Relaxed structures: C2/m CuAl(10-1) on R-3c AlF3(0001)

2 cells of CuAl(10-1) on 4 of AlF3(0001), with [010] along [1-100]; the film is strained by +2.2% and −2.1% in the plane and +0.2% along its normal. The learned potential PET-MAD placed the film on the substrate, for up to three pairs of terminations. DFT then relaxed up to 6 Å on each side of the interface, with the rest of the substrate held and the rest of the film rigid, and the same atoms of each slab alone.

The strained slab of C2/m CuAl(10-1) alone (40 Al and 40 Cu atoms), relaxed in r2SCAN+rVV10:
80
Lattice="-7.1927 -4.1527 0 4.7951 -8.3054 0 0 0 25.92" pbc="T T F"
Al -3.724 -9.342 6.584
Al -0.127 -7.266 6.584
Cu -2.451 -11.547 6.836
Cu 1.146 -9.47 6.836
Al -5.982 -5.43 7.314
Al -2.386 -3.353 7.314
Al -1.187 -9.582 7.568
Al 2.409 -7.506 7.568
Cu -4.797 -3.33 7.697
Cu -1.201 -1.254 7.697
Cu -3.577 -5.443 7.919
Cu 0.019 -3.367 7.919
Cu -2.341 -7.584 7.978
Cu 1.255 -5.508 7.978
Al -4.75 -7.565 8.609
Al -1.153 -5.489 8.609
Cu -3.473 -9.776 9.011
Cu 0.123 -7.699 9.011
Al -2.245 -11.903 9.222
Al 1.351 -9.827 9.222
Al -4.343 -4.116 9.948
Al -0.746 -2.04 9.948
Cu -3.027 -6.395 10.169
Cu 0.569 -4.319 10.169
Al -1.719 -8.662 10.404
Al 1.878 -6.586 10.404
Cu -4.18 -8.554 11.126
Cu -0.584 -6.477 11.126
Al -5.347 -6.529 11.214
Al -1.75 -4.453 11.214
Cu -2.954 -10.674 11.298
Cu 0.643 -8.598 11.298
Cu -6.511 -4.51 11.421
Cu -2.915 -2.434 11.421
Al -0.56 -10.666 12.067
Al 3.037 -8.59 12.067
Cu -4.056 -4.605 12.364
Cu -0.46 -2.528 12.364
Al -2.787 -6.822 12.566
Al 0.809 -4.746 12.566
Al -3.686 -9.386 13.353
Al -0.09 -7.309 13.353
Cu -2.417 -11.605 13.557
Cu 1.18 -9.529 13.557
Al -5.915 -5.542 13.853
Al -2.319 -3.466 13.853
Cu -4.768 -3.378 14.464
Cu -1.171 -1.302 14.464
Cu -3.533 -5.519 14.615
Cu 0.063 -3.442 14.615
Al -1.133 -9.668 14.72
Al 2.463 -7.592 14.72
Cu -2.302 -7.645 14.793
Cu 1.295 -5.569 14.793
Al -4.769 -7.527 15.489
Al -1.172 -5.451 15.489
Cu -3.466 -9.785 15.743
Cu 0.13 -7.709 15.743
Al -2.159 -12.048 15.962
Al 1.437 -9.971 15.962
Al -4.246 -4.284 16.672
Al -0.65 -2.207 16.672
Cu -3.014 -6.416 16.896
Cu 0.582 -4.34 16.896
Al -1.734 -8.632 17.343
Al 1.862 -6.556 17.343
Cu -4.148 -8.606 17.949
Cu -0.552 -6.53 17.949
Cu -2.91 -10.748 17.975
Cu 0.686 -8.671 17.975
Cu -6.486 -4.554 18.203
Cu -2.889 -2.478 18.203
Al -5.306 -6.599 18.34
Al -1.709 -4.523 18.34
Al -0.507 -10.755 18.577
Al 3.089 -8.679 18.577
Cu -4.04 -4.637 19.045
Cu -0.444 -2.561 19.045
Al -2.766 -6.848 19.295
Al 0.831 -4.771 19.295

The interface (76 Al, 40 Cu and 108 F atoms), relaxed in r2SCAN+rVV10:
224
Lattice="-7.1927 -4.1527 0 4.7951 -8.3054 0 0 0 48" pbc="T T F"
F -2.363 -6.903 7.368
F -4.76 -2.751 7.368
F 2.723 -6.011 7.577
F 0.325 -1.858 7.577
F 1.335 -8.228 7.965
F -1.063 -4.075 7.965
Al 2.224 -7.052 8.753
Al -0.174 -2.899 8.753
Al 0.018 -11.043 8.978
Al -2.379 -6.89 8.978
F -1.505 -10.809 9.781
F -1.936 -8.37 9.769
F -3.902 -6.656 9.781
F -4.333 -4.217 9.769
F 0.938 -9.942 9.927
F 2.954 -8.279 9.894
F 0.884 -6.622 9.864
F -1.46 -5.789 9.927
F 0.556 -4.127 9.894
F -1.514 -2.469 9.864
F 3.282 -5.855 9.953
F 0.885 -1.702 9.953
Al -2.476 -9.719 10.907
Al 2.438 -9.647 10.932
Al -4.873 -5.567 10.907
Al 0.04 -5.494 10.932
F -0.981 -9.413 11.918
F -0.502 -6.91 11.948
F -3.378 -5.261 11.918
F -2.9 -2.757 11.948
F -2.875 -11.082 11.985
F 1.448 -8.561 11.971
F -3.338 -8.539 11.953
F -5.272 -6.929 11.985
F 1.463 -5.271 11.985
F -5.736 -4.387 11.953
F -0.949 -4.408 11.971
F -0.934 -1.119 11.985
Al -4.787 -8.306 13.019
Al -0.01 -8.302 12.995
Al -7.184 -4.154 13.019
Al -2.408 -4.149 12.995
F -1.441 -11.346 14.05
F 0.484 -9.69 14.05
F -1.441 -8.033 14.05
F 3.354 -8.033 14.05
F -3.839 -7.194 14.05
F 0.957 -7.194 14.05
F -1.913 -5.537 14.05
F 2.882 -5.537 14.05
F -3.839 -3.88 14.05
F 0.957 -3.88 14.05
F -1.441 -3.041 14.05
F 0.484 -1.384 14.05
Al -2.398 -6.921 15.09
Al 2.398 -6.921 15.09
Al -4.795 -2.768 15.09
Al 0 -2.768 15.09
F -0.957 -9.962 16.13
F -2.882 -8.305 16.13
F 1.913 -8.305 16.13
F -0.957 -6.649 16.13
F 3.839 -6.649 16.13
F -3.354 -5.809 16.13
F 1.441 -5.809 16.13
F -5.28 -4.153 16.13
F -0.485 -4.153 16.13
F -3.354 -2.496 16.13
F 1.441 -2.496 16.13
F -0.957 -1.657 16.13
Al -2.398 -9.69 17.17
Al -4.795 -5.537 17.17
Al 0 -5.537 17.17
Al -2.398 -1.384 17.17
F -1.913 -11.074 18.21
F -3.839 -9.417 18.21
F 0.956 -9.417 18.21
F -1.441 -8.578 18.21
F 3.354 -8.578 18.21
F -4.311 -6.921 18.21
F 0.484 -6.921 18.21
F -6.236 -5.264 18.21
F -1.441 -5.264 18.21
F -3.839 -4.425 18.21
F 0.956 -4.425 18.21
F -1.913 -2.768 18.21
Al 0 -8.305 19.25
Al -2.398 -4.153 19.25
Al 2.398 -4.153 19.25
Al 0 0 19.25
F -0.485 -9.69 20.29
F -3.354 -8.033 20.29
F 1.441 -8.033 20.29
F -0.957 -7.194 20.29
F 3.839 -7.194 20.29
F -2.882 -5.537 20.29
F 1.913 -5.537 20.29
F -5.752 -3.88 20.29
F -0.957 -3.88 20.29
F -3.354 -3.041 20.29
F 1.441 -3.041 20.29
F -0.485 -1.384 20.29
Al -0.028 -11.069 21.347
Al -2.402 -6.921 21.331
Al 2.409 -6.915 21.324
Al 0.029 -2.77 21.335
F -1.935 -8.327 22.302
F -1.324 -5.883 22.271
F -1.424 -2.497 22.333
F -1.498 -10.806 22.358
F 0.957 -9.929 22.352
F 2.905 -8.286 22.388
F -6.198 -5.814 22.401
F 3.312 -5.798 22.392
F 0.571 -4.164 22.373
F -4.309 -4.113 22.433
F 1.038 -6.66 22.487
F -3.765 -6.57 22.493
Al -2.471 -9.623 23.431
Al 0.024 -5.538 23.407
Al -2.382 -1.387 23.358
Al -4.777 -5.482 23.511
F -1.179 -4.474 24.076
F -0.874 -9.414 24.23
F -2.829 -2.735 24.402
F -0.903 -1.151 24.379
F -2.858 -11.035 24.542
F 1.448 -8.617 24.519
F -3.215 -8.548 24.529
F -0.512 -6.927 24.485
F -5.779 -4.322 24.498
F -5.393 -6.788 24.608
F -3.483 -5.103 24.712
F 1.12 -5.053 24.829
Al -0.064 -8.384 25.362
Al -2.163 -4.059 25.449
Al 4.72 -8.336 25.472
F -0.467 -3.236 25.948
Al 1.304 -3.633 26.009
F 3.014 -8.143 26.248
F -0.394 -9.783 26.478
F -1.742 -5.337 26.514
F -2.97 -3.041 26.708
F 0.199 -7.491 26.847
Al -1.429 -10.509 27.774
Al 3.467 -7.653 27.864
Al -6.227 -5.02 28.013
Cu -5.056 -7.256 28.219
Al -2.727 -2.852 28.456
Cu -1.446 -5.114 28.587
Al -3.732 -9.31 28.711
Al -0.127 -7.293 28.753
Cu -2.589 -7.23 29.438
Al -3.83 -5.246 29.372
Cu 1.001 -5.149 29.414
Al -0.175 -3.112 29.368
Cu -4.961 -3.172 29.602
Cu -1.335 -1.059 29.573
Cu -1.346 -9.24 29.744
Cu 2.166 -7.206 29.731
Al 1.039 -9.341 30.355
Al -2.565 -11.393 30.453
Cu -6.108 -5.341 30.61
Al -4.835 -7.517 30.779
Cu -2.508 -3.293 30.763
Al -1.242 -5.458 30.905
Al -2.201 -8.003 31.699
Al 1.46 -5.884 31.694
Cu -0.838 -10.263 31.901
Cu 2.748 -8.174 31.897
Al -4.372 -4.236 32.095
Al -0.741 -2.133 32.08
Al 0.42 -8.315 32.928
Cu -6.803 -4.121 32.853
Cu -3.201 -2.033 32.868
Al -3.172 -10.389 32.985
Cu -5.582 -6.245 32.968
Cu -1.987 -4.157 33.008
Cu -4.354 -8.35 33.09
Cu -0.746 -6.286 33.145
Al -3.191 -6.211 33.786
Al 0.405 -4.134 33.786
Cu -1.893 -8.454 34.083
Cu 1.704 -6.378 34.083
Al -0.624 -10.672 34.285
Al 2.973 -8.595 34.285
Al -6.318 -4.93 35.072
Al -2.722 -2.854 35.072
Cu -5.048 -7.149 35.276
Cu -1.452 -5.073 35.276
Al -3.751 -9.391 35.572
Al -0.155 -7.315 35.572
Cu -2.602 -7.231 36.161
Cu 0.994 -5.155 36.161
Cu -1.363 -9.378 36.34
Cu 2.234 -7.302 36.34
Al -3.763 -5.216 36.434
Al -0.167 -3.14 36.434
Cu -4.941 -3.176 36.562
Cu -1.344 -1.1 36.562
Al -2.618 -11.353 37.231
Al 0.979 -9.276 37.231
Cu -6.065 -5.385 37.388
Cu -2.469 -3.308 37.388
Al -4.783 -7.61 37.682
Al -1.187 -5.534 37.682
Al -2.074 -8.15 38.348
Al 1.522 -6.074 38.348
Cu -0.856 -10.255 38.834
Cu 2.741 -8.178 38.834
Al -4.383 -4.146 39.047
Al -0.786 -2.07 39.047
Cu -6.786 -4.137 39.393
Cu -3.19 -2.061 39.393
Cu -5.553 -6.271 39.654
Cu -1.957 -4.194 39.654
Cu -4.325 -8.397 39.924
Cu -0.729 -6.321 39.924
Al -3.129 -10.468 40.006
Al 0.467 -8.392 40.006
Al -3.155 -6.272 40.219
Al 0.441 -4.195 40.219
Cu -1.912 -8.423 40.684
Cu 1.684 -6.347 40.684

The strained slab of C2/m CuAl(10-1) alone (40 Al and 40 Cu atoms), relaxed in r2SCAN+rVV10:
80
Lattice="-7.1927 -4.1527 0 4.7951 -8.3054 0 0 0 26.88" pbc="T T F"
Al -0.367 -10.49 6.935
Al -2.979 -11.415 7.024
Al -2.537 -2.708 7.431
Al -5.96 -4.864 7.504
Cu -4.798 -6.978 7.818
Cu -1.221 -4.89 7.809
Al -3.547 -9.107 8.119
Al 0.028 -7.079 8.321
Al 0.044 -2.933 8.517
Al -3.52 -5.022 8.556
Cu -2.371 -7.059 8.725
Cu 1.227 -4.964 8.701
Cu 2.468 -7.067 8.831
Cu -1.096 -0.88 8.806
Cu -1.157 -9.191 8.881
Cu -4.687 -3.067 9.193
Al 1.287 -9.198 9.541
Al -2.312 -11.287 9.706
Cu -2.228 -3.09 9.915
Cu -5.845 -5.225 9.979
Al -4.603 -7.349 10.184
Al -0.992 -5.231 10.181
Al -1.905 -7.876 10.923
Al 1.731 -5.797 10.902
Cu 3.003 -8.059 11.114
Cu -0.611 -10.072 11.184
Al -4.068 -4.108 11.435
Al -0.479 -2.014 11.364
Cu -6.541 -3.983 12.095
Cu -2.944 -1.901 12.081
Al -2.926 -10.264 12.222
Al 0.696 -8.173 12.181
Cu -5.322 -6.109 12.273
Cu -1.711 -4.013 12.25
Cu -4.077 -8.235 12.387
Cu -0.479 -6.154 12.387
Al -2.923 -6.084 13.03
Al 0.673 -4.008 13.03
Cu -1.624 -8.328 13.326
Cu 1.972 -6.252 13.326
Al -0.355 -10.545 13.529
Al 3.241 -8.469 13.529
Al -6.05 -4.804 14.315
Al -2.453 -2.727 14.315
Cu -4.78 -7.023 14.52
Cu -1.183 -4.947 14.52
Al -3.483 -9.265 14.815
Al 0.114 -7.189 14.815
Cu -2.333 -7.105 15.405
Cu 1.263 -5.029 15.405
Cu -1.094 -9.252 15.583
Cu 2.502 -7.176 15.583
Al -3.495 -5.09 15.677
Al 0.102 -3.014 15.677
Cu -4.672 -3.05 15.805
Cu -1.076 -0.973 15.805
Al -2.349 -11.226 16.474
Al 1.247 -9.15 16.474
Cu -5.797 -5.258 16.631
Cu -2.2 -3.182 16.631
Al -4.514 -7.484 16.925
Al -0.918 -5.408 16.925
Al -1.806 -8.024 17.592
Al 1.79 -5.948 17.592
Cu -0.587 -10.128 18.077
Cu 3.009 -8.052 18.077
Al -4.114 -4.02 18.29
Al -0.518 -1.943 18.29
Cu -6.518 -4.011 18.636
Cu -2.921 -1.934 18.636
Cu -5.285 -6.144 18.898
Cu -1.688 -4.068 18.898
Al -2.861 -10.342 19.25
Cu -4.057 -8.271 19.167
Al 0.736 -8.265 19.25
Cu -0.46 -6.195 19.167
Al -2.887 -6.145 19.462
Al 0.709 -4.069 19.462
Cu -1.644 -8.297 19.928
Cu 1.953 -6.221 19.928

The interface (76 Al, 40 Cu and 108 F atoms), relaxed in r2SCAN+rVV10:
224
Lattice="-7.1927 -4.1527 0 4.7951 -8.3054 0 0 0 48" pbc="T T F"
F 2.424 -6.735 6.834
F 0.027 -2.582 6.834
Al 2.452 -6.866 8.46
Al 0.054 -2.714 8.46
F -1.604 -10.5 9.111
F -4.001 -6.348 9.111
F 1.041 -9.726 9.182
F 3.098 -8.257 9.219
F 0.938 -6.662 9.228
F -1.356 -5.573 9.182
F 0.7 -4.105 9.219
F -1.46 -2.51 9.228
F -3.897 -9.733 9.261
F -6.295 -5.58 9.261
Al 2.319 -9.668 10.258
Al -0.079 -5.516 10.258
Al -2.411 -9.765 10.361
Al -4.809 -5.612 10.361
F -0.968 -9.345 11.295
F -3.328 -8.533 11.291
F -0.512 -6.893 11.332
F 1.435 -5.284 11.307
F -3.366 -5.192 11.295
F -5.726 -4.38 11.291
F -2.909 -2.741 11.332
F -0.963 -1.131 11.307
F -2.954 -11.094 11.369
F 1.491 -8.493 11.373
F -5.352 -6.941 11.369
F -0.906 -4.34 11.373
Al 0.009 -8.269 12.364
Al 2.387 -4.186 12.373
Al -2.388 -4.117 12.364
Al -0.01 -0.033 12.373
F -1.446 -11.362 13.4
F 0.466 -9.684 13.398
F 3.354 -8.067 13.436
F -1.442 -8.03 13.416
F -3.843 -7.209 13.4
F 0.946 -7.163 13.433
F 2.913 -5.56 13.391
F -1.932 -5.532 13.398
F -3.839 -3.878 13.416
F 0.956 -3.914 13.436
F -1.452 -3.01 13.433
F 0.515 -1.407 13.391
Al -2.398 -6.921 14.46
Al 2.398 -6.921 14.46
Al -4.795 -2.768 14.46
Al 0 -2.768 14.46
F -0.957 -9.962 15.5
F -2.882 -8.305 15.5
F 1.913 -8.305 15.5
F -0.957 -6.649 15.5
F 3.839 -6.649 15.5
F -3.354 -5.809 15.5
F 1.441 -5.809 15.5
F -5.28 -4.153 15.5
F -0.485 -4.153 15.5
F -3.354 -2.496 15.5
F 1.441 -2.496 15.5
F -0.957 -1.657 15.5
Al -2.398 -9.69 16.54
Al -4.795 -5.537 16.54
Al 0 -5.537 16.54
Al -2.398 -1.384 16.54
F -1.913 -11.074 17.58
F -3.839 -9.417 17.58
F 0.956 -9.417 17.58
F -1.441 -8.578 17.58
F 3.354 -8.578 17.58
F -4.311 -6.921 17.58
F 0.484 -6.921 17.58
F -6.236 -5.264 17.58
F -1.441 -5.264 17.58
F -3.839 -4.425 17.58
F 0.956 -4.425 17.58
F -1.913 -2.768 17.58
Al 0 -8.305 18.619
Al -2.398 -4.153 18.619
Al 2.398 -4.153 18.619
Al 0 0 18.619
F -0.485 -9.69 19.66
F -3.354 -8.033 19.66
F 1.441 -8.033 19.66
F -0.957 -7.194 19.66
F 3.839 -7.194 19.66
F -2.882 -5.537 19.66
F 1.913 -5.537 19.66
F -5.752 -3.88 19.66
F -0.957 -3.88 19.66
F -3.354 -3.041 19.66
F 1.441 -3.041 19.66
F -0.485 -1.384 19.66
Al -2.398 -6.921 20.7
Al 2.398 -6.921 20.7
Al -4.795 -2.768 20.7
Al 0 -2.768 20.7
F -3.818 -9.974 21.716
F 0.972 -9.952 21.727
F -1.879 -8.306 21.74
F 2.914 -8.327 21.701
F -3.853 -6.64 21.726
F -1.433 -5.81 21.743
F -1.469 -2.554 21.715
F 0.932 -1.632 21.743
F -1.413 -10.782 21.767
F 0.971 -6.641 21.787
F -4.329 -4.15 21.76
F 0.466 -4.134 21.774
Al -2.352 -1.398 22.729
Al -2.404 -9.682 22.78
Al -4.822 -5.545 22.802
Al -0.007 -5.512 22.826
F -3.379 -8.576 23.736
F 1.458 -8.577 23.741
F -0.896 -1.151 23.732
F -2.834 -11.082 23.802
F -5.304 -6.909 23.822
F -3.341 -5.294 23.779
F -0.989 -9.407 23.94
F -0.568 -6.941 23.859
F 1.389 -5.231 23.898
F -1.07 -4.485 23.855
F -5.728 -4.406 23.899
F -2.906 -2.68 23.875
Al 0.095 -8.299 24.76
Al -2.564 -4.109 24.836
Al -4.686 -8.211 24.942
Al -0.03 -0.023 24.885
F 3.105 -8.127 25.592
F -3.624 -7.228 25.829
F 0.815 -7.072 25.804
F 3.004 -5.598 25.813
F 0.417 -1.447 25.888
F -3.81 -4.086 25.953
F 1.082 -3.839 26
F -1.389 -3.554 26.02
F -1.868 -11.38 26.203
F 0.223 -9.355 26.162
Al 2.361 -6.95 26.749
Al -0.061 -2.817 26.996
F -1.403 -1.621 27.488
F 1.475 -5.816 27.778
Al -2.097 -10.861 28.058
Al 0.103 -9.426 28.101
Al 3.026 -8.648 28.668
Al -4.545 -3.702 28.729
Cu -3.333 -5.875 29.027
Al -2.087 -8.141 29.185
Cu 0.199 -3.713 29.174
Al -5.722 -5.938 29.599
Al 1.466 -5.857 29.579
Al -2.108 -3.881 29.846
Cu -0.975 -5.938 29.995
Cu 0.307 -8.002 30.115
Cu -4.464 -7.924 30.057
Cu -2.081 -12.235 30.176
Cu -3.315 -10.082 30.196
Cu 1.495 -10.139 30.191
Al -0.911 -10.111 30.924
Cu -0.845 -1.915 31.007
Al 2.664 -7.95 31.123
Cu -4.418 -4.008 31.244
Al -3.149 -6.181 31.425
Al 0.466 -4.03 31.477
Al -4.035 -8.771 32.24
Al -0.453 -6.698 32.205
Cu 0.802 -8.947 32.437
Cu -2.735 -11.012 32.458
Al -6.261 -5.002 32.571
Al -2.647 -2.9 32.614
Cu -0.314 -11.107 33.387
Cu 3.289 -9.051 33.357
Al -1.486 -9.076 33.511
Cu -3.895 -4.92 33.529
Cu -0.296 -2.83 33.523
Al 2.122 -7.01 33.581
Cu -2.649 -7.046 33.692
Cu 0.94 -4.977 33.65
Al -5.094 -6.977 34.326
Al -1.498 -4.9 34.326
Cu -3.796 -9.22 34.622
Cu -0.2 -7.144 34.622
Al -2.527 -11.438 34.825
Al 1.07 -9.361 34.825
Al -4.625 -3.62 35.612
Al -1.028 -1.543 35.612
Cu -3.355 -5.839 35.816
Cu 0.242 -3.763 35.816
Al -2.058 -8.081 36.111
Al 1.538 -6.005 36.111
Cu -4.505 -7.997 36.701
Cu -0.909 -5.921 36.701
Cu -3.266 -10.144 36.88
Cu 0.331 -8.068 36.88
Al -5.666 -5.982 36.973
Al -2.07 -3.906 36.973
Cu -2.048 -12.248 37.101
Cu 1.548 -10.171 37.101
Al -0.924 -10.042 37.77
Al 2.672 -7.966 37.77
Cu -4.372 -4.074 37.928
Cu -0.776 -1.998 37.928
Al -3.09 -6.3 38.221
Al 0.507 -4.223 38.221
Al -3.977 -8.916 38.888
Al -0.381 -6.84 38.888
Cu -2.759 -11.02 39.373
Cu 0.838 -8.944 39.373
Al -6.286 -4.912 39.586
Al -2.689 -2.836 39.586
Cu -0.298 -11.132 39.933
Cu 3.299 -9.056 39.933
Cu -3.86 -4.96 40.194
Cu -0.263 -2.884 40.194
Al -1.436 -9.157 40.546
Cu -2.632 -7.087 40.464
Al 2.16 -7.081 40.546
Cu 0.965 -5.01 40.464
Al -5.058 -7.038 40.758
Al -1.462 -4.961 40.758
Cu -3.815 -9.189 41.224
Cu -0.219 -7.113 41.224
